Relaxed structures: amorphous C92H8 at 3.189 g/cm³

A learned potential made each cell by melting and quenching, and DFT then relaxed it at 0 K.

A cell of the glass, at a fixed density (C96H8), relaxed in r2SCAN+rVV10:
104
Lattice="8.4558 0 0 0 8.4558 0 0 0 8.4558" pbc="T T T"
C 7.516 0.155 0.068
C 0.444 4.196 0.102
C 6.547 4.913 0.103
C 6.149 0.823 0.166
C 3.454 1.299 0.245
C 6.137 6.392 0.286
C 7.499 7.137 0.444
C 4.021 2.653 0.557
C 0.929 1.892 0.724
C 1.745 4.59 0.799
C 6.731 3.038 1.042
C 7.558 4.238 0.976
C 4.848 6.78 1.055
C 8.38 0.907 1.212
C 3.758 5.78 1.253
C 1.976 7.748 1.257
C 3.203 0.287 1.432
C 5.489 0.632 1.534
C 4.532 8.034 1.451
C 2.3 3.53 1.671
H 5.37 4.516 1.78
C 1.518 5.576 1.819
C 3.712 3.277 1.906
C 8.024 7.15 1.865
C 0.678 8.236 1.914
C 2.572 6.533 2.013
C 1.335 2.559 2.1
C 4.361 4.628 2.134
C 5.333 1.618 2.45
C 7.912 4.566 2.382
C 0.253 5.85 2.36
C 6.431 2.529 2.471
H 5.802 6.286 2.49
C 7.713 1.756 2.551
C 0.141 3.138 2.83
C 3.104 0.962 2.884
C 4.035 2.119 3.01
H 2.051 4.4 3.189
C 1.749 1.511 3.263
C 7.437 7.623 3.319
C 0.875 0.286 3.357
C 5.849 5.875 3.484
C 2.732 6.981 3.502
C 6.979 4.845 3.551
C 4.535 5.059 3.6
C 7.892 0.65 3.664
C 0.145 6.574 3.667
C 6.371 3.483 3.856
C 3.452 8.31 3.851
C 1.301 7.391 4.096
C 2.184 4.639 4.216
C 3.276 5.731 4.211
C 6.357 7.095 4.244
C 0.297 3.243 4.378
C 4.994 3.818 4.426
C 3.955 2.714 4.487
C 1.5 2.339 4.612
C 8.026 5.557 4.55
C 5.389 8.073 4.775
C 7.307 2.898 4.91
C 2.619 3.37 4.896
C 0.752 4.654 4.881
C 7.324 1.309 5.011
C 5.99 0.783 5.296
C 3.303 0.258 5.365
H 5.193 4.225 5.419
C 7.248 6.509 5.467
C 3.942 1.636 5.635
C 3.54 6.206 5.581
C 1.289 7.388 5.641
C 4.252 7.596 5.742
C 1.198 1.582 5.875
C 1.915 0.224 6.059
H 4.178 5.504 6.11
C 8.187 1.332 6.289
C 1.292 4.896 6.298
C 2.167 6.235 6.251
C 5.217 1.452 6.384
H 3.321 2.046 6.395
C 6.953 3.402 6.437
C 8.366 7.306 6.422
C 2.344 3.747 6.479
C 6.402 5.871 6.454
C 1.657 2.479 7.08
C 5.627 2.736 7.083
C 7.132 4.797 7.109
C 4.847 7.686 7.08
C 8.327 0.183 7.166
C 7.735 2.424 7.276
C 5.733 6.671 7.348
C 0.199 5.124 7.432
C 1.47 0.171 7.523
C 3.399 4.175 7.465
C 4.965 0.535 7.633
C 2.538 6.466 7.682
H 3.468 7.044 7.704
C 4.503 3.402 7.805
C 0.148 6.589 7.854
C 0.504 2.83 8.018
C 2.048 1.42 8.157
C 6.542 2.232 8.289
C 1.539 7.329 8.286
H 5.505 4.355 8.418
C 2.917 5.206 8.442

A cell of the glass, at a fixed density (C95H8), relaxed in r2SCAN+rVV10:
103
Lattice="8.4266 0 0 0 8.4266 0 0 0 8.4266" pbc="T T T"
C 0.171 0.634 0.019
C 2.372 1.888 0.083
C 1.485 6.631 0.102
C 3.723 7.84 0.147
C 8.322 6.706 0.344
C 5.544 5.595 0.393
C 1.604 0.628 0.529
C 4.694 2.078 0.72
C 7.129 4.266 0.849
C 5.61 4.275 1.038
C 7.907 8.05 0.981
C 7.408 2.663 1.142
C 8.152 5.359 1.132
C 6.396 8.094 1.071
C 3.304 2.124 1.285
C 1.254 3.551 1.361
C 5.668 6.762 1.413
C 0.949 4.99 1.523
C 1.865 6.161 1.482
C 4.206 7.335 1.488
C 5.935 1.98 1.713
C 2.554 3.274 1.932
C 1.899 0.408 2.043
C 5.855 0.567 2.128
C 0.156 2.675 2.111
C 3.17 6.489 2.132
C 8.223 0.009 2.376
C 4.419 0.093 2.376
C 3.241 1.053 2.361
C 4.966 3.982 2.383
C 1.973 7.295 2.581
C 0.724 1.147 2.67
C 3.447 4.12 2.658
C 6.076 6.228 2.818
C 5.607 2.739 2.938
H 8.101 4.625 2.941
H 6.331 0.459 3.071
C 3.633 5.496 3.137
C 8.158 3.612 3.267
C 5.194 5.17 3.283
C 2.482 3.133 3.392
H 4.551 8.09 3.361
C 7.875 7.773 3.489
C 3.212 1.863 3.682
C 7.039 6.662 3.743
C 6.787 3.204 3.842
H 0.982 6.024 4.013
C 1.49 6.986 4.023
C 4.648 2.148 4.103
H 3.11 5.682 4.059
C 0.995 1.006 4.163
C 0.875 3.424 4.248
H 3.45 7.891 4.167
C 0.493 8.053 4.45
C 5.771 4.272 4.465
C 2.43 1.189 4.742
C 7.282 2.145 4.71
C 5.246 1.016 4.93
C 0.289 2.094 4.903
C 4.606 3.436 4.875
C 7.242 6.086 5.044
C 3.105 8.319 5.085
C 6.565 1.116 5.241
C 3.582 4.063 5.478
C 1.015 4.175 5.53
C 6.262 5.105 5.537
C 2.135 7.261 5.514
C 5.061 5.996 5.725
C 4.392 0.166 5.816
C 3.838 5.427 5.762
C 0.642 7.693 5.906
C 2.17 2.019 6.047
C 2.315 3.567 6.081
C 8.211 6.44 6.155
C 0.722 1.807 6.335
H 5.265 2.704 6.399
C 5.072 7.289 6.446
C 7.103 0.534 6.476
C 0.651 5.273 6.464
C 2.845 6.3 6.464
C 8.295 4.006 6.667
C 0.171 0.438 6.781
C 6.748 4.251 6.751
C 4.072 1.002 7
C 6.374 7.743 7.115
C 2.959 1.65 7.165
C 5.913 2.948 7.216
H 2.19 8.169 7.258
C 1.822 5.574 7.35
C 0.334 2.81 7.458
C 7.407 6.566 7.489
C 3.968 6.833 7.459
C 6.666 1.574 7.578
C 2.403 4.137 7.566
C 6.724 5.236 7.891
C 3.807 4.314 8.033
C 4.301 5.566 8.113
C 5.974 0.277 8.218
C 4.594 0.691 8.288
C 7.858 1.966 8.33
C 1.525 3.145 8.339
C 2.229 7.928 8.293
C 4.956 3.344 8.381

A cell of the glass, at a fixed density (C95H8), relaxed in r2SCAN+rVV10:
103
Lattice="8.4266 0 0 0 8.4266 0 0 0 8.4266" pbc="T T T"
C 5.102 4.253 0.233
C 6.614 1.941 0.272
H 4.336 3.485 0.306
C 4.69 7.97 0.252
C 1.809 4.863 0.41
C 4.391 5.536 0.438
C 6.808 0.481 0.517
C 2.46 0.461 0.738
C 0.584 1.828 0.67
C 3.261 7.682 0.707
C 7.383 4.79 0.909
C 7.268 6.332 0.876
H 7.707 0.306 1.045
C 0.33 6.872 1.061
C 2.345 3.824 1.306
C 5.702 8.25 1.328
H 4.238 2.362 1.392
C 1.624 2.703 1.411
C 6.165 4.072 1.395
C 1.051 5.635 1.52
C 6.338 2.545 1.626
H 0.403 3.682 1.894
C 4.206 5.73 1.94
C 2.572 0.925 1.974
C 8.399 4.657 1.96
C 6.417 7.025 1.99
C 0.269 1.194 2.091
C 4.994 2.15 2.141
C 3.24 6.808 2.071
C 5.019 0.692 2.356
C 0.323 7.798 2.375
C 1.561 1.783 2.533
C 2.937 4.507 2.533
C 2.05 5.997 2.527
C 3.669 0.41 2.675
C 7.419 1.854 2.676
C 5.481 6.111 2.722
C 6.085 4.711 2.853
C 7.41 7.613 3.069
C 7.587 4.525 3.173
C 1.315 6.993 3.435
C 3.588 7.606 3.398
C 4.539 2.709 3.504
C 6.988 0.579 3.556
C 5.542 0.413 3.735
C 7.71 2.962 3.672
C 3.044 3.323 3.669
C 1.834 2.24 3.876
C 5.411 3.917 3.977
C 4.985 7.349 4.005
C 2.385 7.812 4.219
H 4.095 5.564 4.341
C 0.548 2.778 4.424
C 7.872 5.264 4.392
C 7.549 6.757 4.422
H 7.557 0.771 4.458
C 0.521 6.281 4.516
C 4.89 1.541 4.551
C 2.334 0.931 4.69
C 6.591 3.27 4.692
C 4.433 4.7 4.888
C 3.207 3.875 5.019
H 0.434 0.225 5.278
C 3.652 1.293 5.428
C 5.366 7.059 5.434
C 5.92 2.222 5.459
C 7.489 4.184 5.516
C 1.395 0.411 5.743
C 6.836 7.079 5.683
C 2.153 7.439 5.679
C 0.237 3.244 5.782
C 1.326 6.183 5.758
C 2.228 4.792 5.858
C 3.503 2.685 6.066
C 4.551 5.082 6.345
C 6.813 1.417 6.383
C 6.998 8.391 6.471
C 3.859 0.414 6.638
C 5.07 2.847 6.613
C 1.35 3.831 6.586
C 4.572 6.69 6.571
C 3.234 7.491 6.688
C 8.212 2.078 6.771
C 7.326 6.098 6.849
C 1.225 1.329 6.904
C 6.984 4.614 6.861
C 3.243 5.003 6.87
C 2.223 2.612 6.962
C 5.517 4.232 7.134
C 0.474 6.163 7.074
C 5.662 1.781 7.529
C 4.681 0.673 7.661
C 0.796 4.679 7.718
C 6.952 8.095 7.759
H 2.574 2.666 7.979
C 5.136 6.685 8.017
C 6.675 6.717 8.014
C 2.571 7 8.024
C 7.876 4.127 8.077
C 1.022 7.297 8.149
C 7.939 2.554 8.212
C 2.988 5.55 8.181
C 1.282 0.659 8.267

A cell of the glass, at a fixed density (C100H10), relaxed in r2SCAN+rVV10:
110
Lattice="8.5757 0 0 0 8.5757 0 0 0 8.5757" pbc="T T T"
C 8.06 1.616 0.33
C 1.321 4.56 0.345
C 2.662 1.307 0.505
C 3.781 4.859 0.503
C 4.381 7.847 0.517
C 4.278 3.575 0.598
C 5.111 1.486 0.791
C 8.56 5.262 0.78
C 6.321 5.715 0.811
C 5.838 7.897 0.771
C 0.685 2.354 0.863
C 3.843 0.577 1.018
H 5.271 5.549 1.007
C 6.838 3.311 1.102
C 6.122 0.624 1.198
C 1.95 6.818 1.215
C 8.091 7.482 1.348
C 5.296 2.842 1.372
C 7.237 4.676 1.449
C 1.868 1.801 1.505
C 2.988 5.625 1.531
C 7.366 1.108 1.624
C 2.033 4.565 1.597
C 6.667 6.906 1.613
C 0.509 6.417 1.683
H 0.686 0.433 2.054
C 8.247 0.088 2.21
C 3.431 0.045 2.304
C 2.358 7.786 2.309
H 3.542 5.858 2.428
C 7.146 2.329 2.454
H 0.608 3.41 2.526
H 5.869 0.154 2.747
H 4.941 4.563 2.691
C 5.651 2.665 2.846
C 1.424 4.053 2.823
H 3.49 3.536 2.926
C 2.229 1.817 3.069
C 6.942 4.837 3.074
C 6.601 6.362 3.123
C 0.566 6.361 3.333
C 2.563 3.238 3.392
C 5.651 4.083 3.357
C 3.559 0.906 3.462
C 1.619 7.543 3.649
C 4.91 1.663 3.746
C 8.07 8.361 3.694
C 5.83 0.474 3.795
C 7.962 2.035 3.837
C 5.254 6.608 3.76
C 0.844 4.957 3.929
C 7.799 6.933 3.893
C 1.089 1.546 4.062
C 0.811 0.087 4.311
C 7.182 0.747 4.303
C 7.944 4.427 4.374
C 4.41 5.683 4.354
C 2.742 7.289 4.548
C 5.192 7.864 4.479
C 5.041 4.439 4.739
C 3.064 5.962 4.696
C 3.754 8.445 4.675
C 2.584 3.453 4.881
C 7.763 2.955 4.967
C 1.959 4.877 5.057
C 4.828 2.113 5.213
C 1.656 2.279 5.409
C 4.055 3.454 5.417
C 7.535 6.699 5.378
C 7.478 5.159 5.612
C 3.988 0.922 5.824
C 6.365 2.224 5.836
H 0.969 6.541 5.78
C 6.106 7.288 5.775
C 0.689 8.516 5.842
C 7.01 0.883 5.86
C 6.021 4.835 5.987
C 0.227 2.478 6.115
H 3.746 6.455 6.148
C 0.173 7.193 6.162
C 2.597 1.362 6.34
C 1.332 4.983 6.448
C 8.389 1.016 6.479
C 1.96 0.073 6.556
C 5.659 6.128 6.677
C 6.174 8.437 6.692
C 8.436 4.771 6.79
C 4.154 3.862 6.924
C 4.762 0.401 7.005
C 5.616 3.955 7.106
C 4.251 6.373 7.085
C 6.158 2.595 7.292
C 8.458 3.365 7.371
C 2.514 7.823 7.465
C 3.525 5.137 7.649
H 1.926 2.761 7.711
C 2.019 5.332 7.686
C 0.28 6.941 7.653
C 3.99 7.761 7.702
C 5.034 1.714 7.846
C 2.712 2.02 7.753
C 3.952 2.774 7.899
C 8.083 5.723 7.919
C 6.618 6.191 7.941
C 8.451 0.69 7.955
C 6.677 7.746 8.033
C 1.725 6.823 8.136
C 7.297 2.76 8.269
C 8.128 7.933 8.411
C 0.81 3.324 8.526

A cell of the glass, at a fixed density (C97H8), relaxed in r2SCAN+rVV10:
105
Lattice="8.4849 0 0 0 8.4849 0 0 0 8.4849" pbc="T T T"
C 5.364 7.398 0.04
C 6.445 3.061 0.064
C 1.14 0.825 0.245
C 5.363 1.997 0.27
C 2.965 2.971 0.568
C 8.221 1.376 0.654
C 7.195 0.225 0.844
C 4.9 8.324 1.025
C 0.582 3.62 1.109
C 2.237 6.033 1.115
C 0.771 6.288 1.102
C 2.68 7.594 1.07
C 5.907 0.885 1.214
C 4.305 2.687 1.184
C 7.166 5.143 1.165
C 4.87 4.137 1.292
C 6.346 3.864 1.364
C 1.507 0.013 1.468
C 2.01 3.441 1.643
C 0.079 4.985 1.606
H 5.661 6.564 1.693
C 8.206 2.458 1.832
C 3.808 8.189 1.759
C 7.496 7.688 1.913
C 6.661 6.348 1.972
C 0.48 7.438 1.975
C 2.57 4.854 2.15
C 6.787 2.869 2.333
C 4.085 4.852 2.348
H 4.336 5.907 2.351
C 5.952 1.58 2.517
C 1.937 0.872 2.617
C 4.393 1.939 2.61
C 3.44 0.657 2.804
C 1.784 2.373 2.828
H 7.239 8.136 2.841
C 0.345 2.391 3.189
C 0.293 4.953 3.157
C 1.807 5.118 3.452
C 6.596 6.024 3.481
C 0.773 7.275 3.47
C 4.544 4.26 3.634
C 6.88 3.414 3.743
C 1.045 0.263 3.795
C 4.085 2.812 3.8
C 8.366 3.63 3.847
C 2 6.537 3.835
C 6.722 1.021 3.852
C 8.097 6.119 3.915
C 2.587 2.781 4.049
C 6.042 4.606 3.965
C 8.334 1.161 4.093
C 5.57 6.959 4.067
C 3.17 7.115 4.217
C 3.367 0.073 4.255
C 4.349 6.423 4.467
C 5.91 8.349 4.539
C 6.334 2.262 4.585
C 2.028 4.104 4.556
C 4.592 0.538 4.937
C 4.824 2.063 4.885
C 4.199 5.007 4.929
C 2.043 0.497 4.961
C 0.644 3.727 5.142
C 2.191 1.897 5.168
C 5.583 4.78 5.432
C 7.998 5.896 5.364
C 2.983 4.44 5.601
H 0.63 7.611 5.734
C 0.08 1.257 5.829
C 1.033 2.424 5.884
C 8.412 4.748 5.94
H 5.904 5.681 5.914
C 6.541 7.974 5.855
H 4.4 0.245 5.956
C 6.558 2.492 5.998
C 1.044 0.037 6.131
C 7.336 6.911 6.162
C 5.052 2.431 6.334
C 5.833 3.713 6.379
H 1.499 5.924 6.439
H 3.423 6.511 6.485
C 7.382 1.583 6.782
C 2.77 3.819 6.785
C 6.348 0.392 7.044
C 1.599 2.863 7.214
C 4.885 1.384 7.435
C 0.011 4.679 7.418
C 1.195 5.691 7.446
C 3.38 0.872 7.597
C 3.348 6.604 7.575
C 7.533 6.767 7.635
C 1.286 8.183 7.649
C 6.043 4.232 7.705
C 0.4 3.393 8.045
C 2.794 7.948 7.962
C 7.741 2.342 8.075
C 3.315 4.223 8.06
C 7.219 5.272 8.067
C 4.664 6.28 8.132
C 0.521 6.843 8.077
C 2.319 1.84 8.163
C 2.483 5.532 8.196
C 6.718 7.899 8.164
C 4.751 4.766 8.328

A cell of the glass, at a fixed density (C96H8), relaxed in r2SCAN+rVV10:
104
Lattice="8.4558 0 0 0 8.4558 0 0 0 8.4558" pbc="T T T"
C 0.878 4.133 0.113
C 4.499 1.348 0.209
C 0.598 2.67 0.341
C 6.901 4.116 0.345
C 3.694 5.679 0.51
C 7.28 0.031 0.577
C 1.348 0.535 0.567
C 1.873 1.965 0.782
C 5.595 2.181 0.796
C 3.453 7.811 0.791
C 7.734 6.963 1.048
H 7.421 3.568 1.064
C 5.973 5.045 1.068
C 4.457 0.232 1.186
C 1.601 6.301 1.176
C 3.539 4.392 1.262
C 6.671 1.228 1.398
C 1.097 4.813 1.426
C 3.105 6.672 1.559
C 6.934 5.916 1.831
C 1.07 0.071 1.906
C 0.621 7.129 1.87
C 7.878 2.066 1.953
C 4.904 4.296 1.997
C 5.063 2.844 2.073
C 2.281 4.129 2.137
C 2.269 2.544 2.203
C 5.685 0.396 2.253
C 8.168 4.782 2.283
H 2.027 0.034 2.389
C 4.263 0.787 2.622
C 0.305 1.073 2.73
C 3.805 2.212 2.659
C 7.775 3.36 2.833
H 5.79 2.635 2.854
C 6.38 6.551 3.117
C 3.485 6.859 3.065
C 6.479 8.033 3.235
C 0.807 6.631 3.286
C 1.334 2.103 3.392
C 3.479 8.336 3.432
C 4.869 4.767 3.48
C 4.866 6.248 3.539
C 2.31 4.68 3.596
C 0.041 5.383 3.551
C 7.887 0.273 3.694
C 2.267 6.199 3.775
C 0.298 3.069 3.947
C 3.679 2.636 4.1
C 3.599 4.175 4.22
C 6.204 4.481 4.222
C 7.188 5.768 4.203
H 5.925 8.186 4.157
C 2.616 0.424 4.321
C 0.904 4.383 4.293
C 0.304 7.638 4.253
C 2.442 1.903 4.542
H 4.897 6.544 4.599
H 4.528 2.257 4.677
C 7.408 1.12 4.8
C 1.584 8.078 5.006
C 8.088 2.37 5.153
C 7.976 6.734 5.207
C 2.093 6.634 5.298
H 4.108 0.242 5.464
C 5.964 3.883 5.521
C 3.531 4.573 5.697
C 6.719 0.462 5.771
C 0.893 4.618 5.792
C 0.8 6.1 5.936
C 2.104 2.437 6.025
C 7.223 3.27 6.043
C 1.214 0.332 6.24
C 7.311 7.623 6.214
C 0.723 1.835 6.25
C 2.208 3.927 6.279
C 4.818 4.053 6.261
C 3.254 6.05 6.255
C 8.119 4.27 6.539
C 4.037 8.348 6.486
C 4.375 6.953 6.58
C 6.084 1.222 6.774
C 2.595 0.317 6.999
C 2.968 1.738 7.024
C 0.169 8.088 6.997
C 4.806 0.959 7.225
C 6.879 2.343 7.234
C 6.724 6.723 7.218
C 0.6 6.725 7.323
C 5.439 6.422 7.374
C 8.362 1.917 7.659
C 4.813 3.947 7.718
C 2.245 4.278 7.737
C 2.738 5.719 7.735
C 8.011 4.723 7.958
C 7.87 6.233 8.063
C 8.454 0.5 8.201
C 6.04 3.13 8.2
C 1.762 6.706 8.189
C 2.374 8.111 8.314
C 3.158 2.163 8.418
C 3.464 3.591 8.417
C 5.052 5.449 8.403
H 6.473 8.276 8.359
